Relaxed surfaces of TaWN (P4/nmm)

Miller indices refer to the conventional cell with roughly a = 3.1 Å, c = 7.9 Å. A slab's termination, or an adsorbate's site, needn't be the most stable one. Unless it was free, the lattice is the bulk crystal's, which may come from another functional.

A (001) slab (4 N, 4 Ta and 4 W atoms), relaxed in r2SCAN:
12
Lattice="3.0809 0 0 0 3.0809 0 0 0 28.6848" pbc="T T F"
N 0.77 0.77 7.442
Ta 2.311 2.311 7.84
W 0.77 0.77 9.645
W 2.311 2.311 11.198
Ta 0.77 0.77 13.038
N 2.311 2.311 13.383
N 0.77 0.77 15.301
Ta 2.311 2.311 15.647
W 0.77 0.77 17.487
W 2.311 2.311 19.04
Ta 0.77 0.77 20.844
N 2.311 2.311 21.243
